Relaxed surfaces of BiVO4 (I41/amd)

Miller indices refer to the conventional cell with roughly a = 7.3 Å, c = 6.6 Å. A slab's termination, or an adsorbate's site, needn't be the most stable one. Unless it was free, the lattice is the bulk crystal's, which may come from another functional.

A (100) slab with H added as an adsorbate (Bi4HO16V4, net moment 1 μB), relaxed in r2SCAN with the first 10 atoms held:
25
Lattice="6.4415 0 0 0 7.3031 0 0 0 20.8565" pbc="T T F"
O 0.196 1.83 6.108
O 6.251 5.479 6.111
O 4.538 0.492 7.424
V 5.624 1.828 7.396
O 4.542 3.164 7.426
O 1.903 4.146 7.432
V 0.82 5.481 7.401
O 1.904 6.82 7.432
Bi 2.334 1.825 7.472
Bi 4.112 5.482 7.469
O 0.387 1.81 8.717
O 6.074 5.541 8.722
O 3.636 5.309 9.64
O 2.805 1.741 9.656
O 1.195 4.022 10.809
Bi 0.805 1.902 10.858
O 5.127 3.001 10.937
Bi 5.515 5.347 10.906
O 5.035 0.344 10.978
V 3.985 1.687 10.988
V 2.503 5.204 11.072
O 1.361 6.667 11.519
O 2.975 1.767 12.282
O 3.592 5.172 12.326
H 1.571 6.919 12.43

A (100) slab with H added as an adsorbate (Bi4HO16V4, net moment 1 μB), relaxed in r2SCAN with the first 10 atoms held:
25
Lattice="6.4415 0 0 0 7.3031 0 0 0 20.8565" pbc="T T F"
O 0.196 1.83 6.108
O 6.251 5.479 6.111
O 4.538 0.492 7.424
V 5.624 1.828 7.396
O 4.542 3.164 7.426
O 1.903 4.146 7.432
V 0.82 5.481 7.401
O 1.904 6.82 7.432
Bi 2.334 1.825 7.472
Bi 4.112 5.482 7.469
O 0.383 1.841 8.709
O 6.057 5.463 8.726
O 2.772 1.854 9.652
O 3.623 5.442 9.656
O 5.142 0.439 10.758
Bi 0.948 1.814 10.869
V 4.163 1.827 10.869
Bi 5.599 5.491 10.874
O 1.324 6.792 10.906
O 5.142 3.212 10.967
V 2.448 5.49 10.994
O 1.401 4.133 11.051
O 2.913 1.698 12.283
O 3.454 5.623 12.295
H 3.061 0.954 12.88
